Relaxed structures from a DFT study of HfF4 adsorbed on hydroxylated anatase TiO2(001), with 4.7 terminal OH per nm²

They can include metastable forms and reference structures, such as a clean host or a free molecule. Learned potentials proposed many of the starting structures, and made any amorphous part.

A slab (F4H12HfO78Ti36), relaxed in r2SCAN+rVV10 with the first 63 atoms held:
131
Lattice="11.3252 0 0 0 11.3252 0 0 0 33" pbc="T T F"
H 8.209 0.358 5
H 1.219 0.565 5.51
H 5.074 3.08 5.616
O 7.602 0.597 5.709
H 11.316 2.146 5.725
O 0.296 0.587 5.818
O 3.492 0.589 5.821
H 3.692 1.567 5.768
H 7.426 2.144 5.76
O 11.254 3.138 5.788
O 4.137 3.077 5.883
O 7.269 3.125 5.881
O 0.017 5.879 6.621
O 3.733 5.895 6.627
O 7.56 5.909 6.598
O 11.28 9.149 6.622
O 3.805 9.166 6.598
O 7.571 9.197 6.658
Ti 11.31 4.165 7.205
Ti 3.755 10.856 7.22
Ti 7.536 10.867 7.233
Ti 3.772 4.221 7.28
Ti 7.527 4.213 7.252
Ti 11.322 10.812 7.269
Ti -0.001 7.499 7.414
Ti 3.772 7.538 7.405
Ti 7.549 7.511 7.417
O 9.453 11.131 7.65
O 5.666 11.151 7.643
O 1.909 3.917 7.657
O 9.411 4.004 7.693
O 5.644 4.198 7.778
O 5.663 7.532 7.775
O 9.434 7.519 7.785
O 1.884 7.566 7.78
O 1.871 10.9 7.752
O 3.765 3.738 9.233
O 7.541 3.722 9.218
O 11.323 3.737 9.187
O 7.551 11.246 9.197
O 11.315 11.25 9.237
O 3.781 11.277 9.204
O 3.774 7.502 9.328
O 7.546 7.479 9.333
O 11.324 7.494 9.337
Ti 1.874 3.714 9.639
Ti 9.431 3.734 9.633
Ti 5.655 11.305 9.639
Ti 9.438 11.298 9.65
Ti 5.659 3.75 9.663
Ti 1.887 7.501 9.727
Ti 5.658 7.518 9.728
Ti 9.437 7.51 9.728
Ti 1.89 11.271 9.658
O 1.877 1.839 10.058
O 5.665 1.846 10.059
O 9.434 1.844 10.06
O 1.883 5.615 10.093
O 5.657 5.631 10.125
O 9.435 5.617 10.103
O 1.894 9.389 10.119
O 5.66 9.404 10.093
O 9.427 9.398 10.096
O 9.409 3.721 11.622
O 5.641 11.288 11.628
O 9.47 11.302 11.634
O 1.946 3.737 11.655
O 5.59 3.732 11.676
O 1.897 7.502 11.684
O 5.658 7.526 11.702
O 9.401 7.502 11.71
O 1.852 11.279 11.663
Ti 5.571 1.841 12.064
Ti 1.86 1.853 12.088
Ti 9.524 1.856 12.059
Ti 1.91 5.604 12.084
Ti 5.638 5.601 12.097
Ti 9.39 5.572 12.081
Ti 1.833 9.405 12.062
Ti 5.706 9.415 12.058
Ti 9.428 9.409 12.063
O 7.545 1.824 12.43
O 0.008 1.912 12.448
O 11.313 9.389 12.446
O 3.748 1.756 12.476
O 0.006 5.57 12.48
O 7.505 5.582 12.469
O 3.773 9.447 12.479
O 7.542 9.502 12.469
O 3.771 5.674 12.564
O 1.9 1.841 14.043
O 5.622 1.794 14.003
O 9.398 5.358 14
O 9.417 9.552 14.002
O 9.442 1.945 14.05
O 5.654 5.691 14.134
O 1.878 5.834 14.086
O 1.857 9.277 14.06
O 5.697 9.377 14.066
Ti 7.565 1.782 14.265
Ti 3.773 9.426 14.342
Ti 11.322 5.698 14.392
Ti 0 9.501 14.428
Ti 3.753 1.485 14.508
Ti 7.55 5.737 14.464
Ti 3.769 6.06 14.542
Ti 7.553 9.61 14.46
Ti 0.024 1.77 14.605
O 7.858 7.505 14.615
O 10.931 7.494 14.644
O 0.066 11.273 14.637
O 7.505 0.052 14.856
O 7.31 3.592 15.043
O 0.167 3.833 14.984
O 3.812 7.717 15.11
O 3.738 11.084 15.062
H 6.395 3.597 15.365
H 0.028 3.799 15.942
O 3.821 2.482 15.96
H 3.706 3.452 16.126
O 3.712 5.061 16.102
Hf 9.43 7.55 16.168
F 8.094 9.206 16.318
F 10.774 9.249 16.305
O 11.215 1.823 16.437
O 8.074 5.888 16.381
F 10.711 5.85 16.362
H 11.141 0.99 16.912
H 8.361 5.103 16.858
H 3.565 5.501 16.945
F 9.524 7.609 18.062

A slab (F4H12HfO78Ti36), relaxed in r2SCAN+rVV10 with the first 63 atoms held:
131
Lattice="11.3252 0 0 0 11.3252 0 0 0 33" pbc="T T F"
H 8.209 0.358 5
H 1.219 0.565 5.51
H 5.074 3.08 5.616
O 7.602 0.597 5.709
H 11.316 2.146 5.725
O 0.296 0.587 5.818
O 3.492 0.589 5.821
H 3.692 1.567 5.768
H 7.426 2.144 5.76
O 11.254 3.138 5.788
O 4.137 3.077 5.883
O 7.269 3.125 5.881
O 0.017 5.879 6.621
O 3.733 5.895 6.627
O 7.56 5.909 6.598
O 11.28 9.149 6.622
O 3.805 9.166 6.598
O 7.571 9.197 6.658
Ti 11.31 4.165 7.205
Ti 3.755 10.856 7.22
Ti 7.536 10.867 7.233
Ti 3.772 4.221 7.28
Ti 7.527 4.213 7.252
Ti 11.322 10.812 7.269
Ti -0.001 7.499 7.414
Ti 3.772 7.538 7.405
Ti 7.549 7.511 7.417
O 9.453 11.131 7.65
O 5.666 11.151 7.643
O 1.909 3.917 7.657
O 9.411 4.004 7.693
O 5.644 4.198 7.778
O 5.663 7.532 7.775
O 9.434 7.519 7.785
O 1.884 7.566 7.78
O 1.871 10.9 7.752
O 3.765 3.738 9.233
O 7.541 3.722 9.218
O 11.323 3.737 9.187
O 7.551 11.246 9.197
O 11.315 11.25 9.237
O 3.781 11.277 9.204
O 3.774 7.502 9.328
O 7.546 7.479 9.333
O 11.324 7.494 9.337
Ti 1.874 3.714 9.639
Ti 9.431 3.734 9.633
Ti 5.655 11.305 9.639
Ti 9.438 11.298 9.65
Ti 5.659 3.75 9.663
Ti 1.887 7.501 9.727
Ti 5.658 7.518 9.728
Ti 9.437 7.51 9.728
Ti 1.89 11.271 9.658
O 1.877 1.839 10.058
O 5.665 1.846 10.059
O 9.434 1.844 10.06
O 1.883 5.615 10.093
O 5.657 5.631 10.125
O 9.435 5.617 10.103
O 1.894 9.389 10.119
O 5.66 9.404 10.093
O 9.427 9.398 10.096
O 5.601 11.294 11.623
O 9.451 11.285 11.626
O 1.85 3.715 11.672
O 5.69 3.717 11.688
O 9.435 3.72 11.69
O 1.893 7.512 11.675
O 5.623 7.527 11.69
O 9.471 7.517 11.687
O 1.897 11.29 11.655
Ti 1.892 9.411 12.034
Ti 5.63 9.414 12.02
Ti 9.441 9.415 12.017
Ti 5.627 1.846 12.089
Ti 1.873 1.861 12.106
Ti 9.429 1.863 12.089
Ti 1.861 5.613 12.112
Ti 5.661 5.596 12.102
Ti 9.493 5.614 12.152
O 0 9.393 12.426
O 3.761 9.403 12.439
O 7.542 9.401 12.395
O 7.532 1.695 12.475
O 11.311 1.74 12.534
O 3.789 5.61 12.514
O 7.551 5.729 12.501
O 3.748 1.82 12.557
O 0.014 5.644 12.588
O 1.923 5.954 14.006
O 1.878 9.4 14.003
O 9.429 9.432 13.984
O 5.657 9.457 13.97
O 5.657 1.709 14.066
O 9.416 1.718 14.069
O 1.844 1.774 14.118
O 5.672 5.75 14.091
O 9.427 5.797 14.091
Ti 7.537 9.397 14.28
Ti 11.323 9.369 14.315
Ti 7.491 1.466 14.44
F 7.845 3.699 14.375
Ti 3.767 9.426 14.361
Ti 11.323 1.496 14.517
Ti 7.541 5.994 14.46
Ti 3.811 6.088 14.487
Ti 3.75 1.462 14.57
F 10.937 3.81 14.592
Ti 0.117 5.915 14.744
O 7.517 7.703 14.995
O 11.296 7.692 15.03
O 0.01 11.119 15.001
O 7.523 11.102 14.995
O 3.828 7.79 15.13
O 3.75 11.078 15.141
O 3.634 4.994 15.883
O 3.825 2.453 16.011
H 3.832 3.458 16.04
Hf 9.266 3.701 15.976
O 7.791 2.18 16.233
H 2.616 5.105 16.161
O 7.692 5.184 16.232
O 1.248 5.388 16.224
O 10.818 2.192 16.297
F 10.238 5.466 16.393
H 7.737 1.639 17.025
H 0.775 5.224 17.045
H 7.821 5.797 16.963
H 10.772 1.599 17.052
F 9.238 3.588 17.895

A slab (F4H12HfO78Ti36), relaxed in r2SCAN+rVV10 with the first 63 atoms held:
131
Lattice="11.3252 0 0 0 11.3252 0 0 0 33" pbc="T T F"
H 8.209 0.358 5
H 1.219 0.565 5.51
H 5.074 3.08 5.616
O 7.602 0.597 5.709
H 11.316 2.146 5.725
O 0.296 0.587 5.818
O 3.492 0.589 5.821
H 3.692 1.567 5.768
H 7.426 2.144 5.76
O 11.254 3.138 5.788
O 4.137 3.077 5.883
O 7.269 3.125 5.881
O 0.017 5.879 6.621
O 3.733 5.895 6.627
O 7.56 5.909 6.598
O 11.28 9.149 6.622
O 3.805 9.166 6.598
O 7.571 9.197 6.658
Ti 11.31 4.165 7.205
Ti 3.755 10.856 7.22
Ti 7.536 10.867 7.233
Ti 3.772 4.221 7.28
Ti 7.527 4.213 7.252
Ti 11.322 10.812 7.269
Ti -0.001 7.499 7.414
Ti 3.772 7.538 7.405
Ti 7.549 7.511 7.417
O 9.453 11.131 7.65
O 5.666 11.151 7.643
O 1.909 3.917 7.657
O 9.411 4.004 7.693
O 5.644 4.198 7.778
O 5.663 7.532 7.775
O 9.434 7.519 7.785
O 1.884 7.566 7.78
O 1.871 10.9 7.752
O 3.765 3.738 9.233
O 7.541 3.722 9.218
O 11.323 3.737 9.187
O 7.551 11.246 9.197
O 11.315 11.25 9.237
O 3.781 11.277 9.204
O 3.774 7.502 9.328
O 7.546 7.479 9.333
O 11.324 7.494 9.337
Ti 1.874 3.714 9.639
Ti 9.431 3.734 9.633
Ti 5.655 11.305 9.639
Ti 9.438 11.298 9.65
Ti 5.659 3.75 9.663
Ti 1.887 7.501 9.727
Ti 5.658 7.518 9.728
Ti 9.437 7.51 9.728
Ti 1.89 11.271 9.658
O 1.877 1.839 10.058
O 5.665 1.846 10.059
O 9.434 1.844 10.06
O 1.883 5.615 10.093
O 5.657 5.631 10.125
O 9.435 5.617 10.103
O 1.894 9.389 10.119
O 5.66 9.404 10.093
O 9.427 9.398 10.096
O 5.601 11.294 11.623
O 9.451 11.285 11.626
O 1.849 3.715 11.673
O 5.69 3.717 11.688
O 9.435 3.72 11.69
O 1.892 7.512 11.675
O 5.622 7.526 11.69
O 9.471 7.517 11.687
O 1.898 11.29 11.655
Ti 1.892 9.411 12.034
Ti 5.63 9.414 12.02
Ti 9.441 9.416 12.017
Ti 5.627 1.846 12.089
Ti 1.873 1.861 12.106
Ti 9.429 1.864 12.089
Ti 1.861 5.613 12.112
Ti 5.66 5.596 12.102
Ti 9.493 5.614 12.152
O 0 9.393 12.426
O 3.761 9.403 12.439
O 7.541 9.401 12.395
O 7.532 1.695 12.475
O 11.311 1.74 12.533
O 3.789 5.608 12.515
O 7.551 5.729 12.501
O 3.748 1.82 12.557
O 0.014 5.644 12.588
O 1.922 5.958 14.005
O 1.877 9.4 14.004
O 9.428 9.432 13.984
O 5.657 9.457 13.97
O 5.657 1.709 14.066
O 9.416 1.718 14.068
O 1.844 1.775 14.118
O 5.671 5.75 14.091
O 9.426 5.797 14.09
Ti 7.537 9.397 14.28
Ti 11.322 9.369 14.315
Ti 7.491 1.466 14.44
F 7.845 3.699 14.375
Ti 3.767 9.426 14.362
Ti 11.323 1.495 14.517
Ti 7.54 5.994 14.46
Ti 3.81 6.089 14.489
Ti 3.75 1.463 14.57
F 10.936 3.81 14.59
Ti 0.115 5.914 14.741
O 7.517 7.703 14.995
O 11.295 7.692 15.03
O 0.01 11.119 15
O 7.524 11.102 14.995
O 3.829 7.791 15.132
O 3.75 11.078 15.141
O 3.629 4.995 15.883
O 3.826 2.454 16.011
H 3.832 3.459 16.04
Hf 9.266 3.702 15.976
O 7.793 2.179 16.233
H 2.605 5.104 16.157
O 7.692 5.184 16.232
O 1.246 5.38 16.22
O 10.819 2.193 16.296
F 10.238 5.467 16.392
H 7.739 1.639 17.025
H 0.776 5.209 17.041
H 7.823 5.797 16.963
H 10.772 1.601 17.051
F 9.239 3.589 17.894
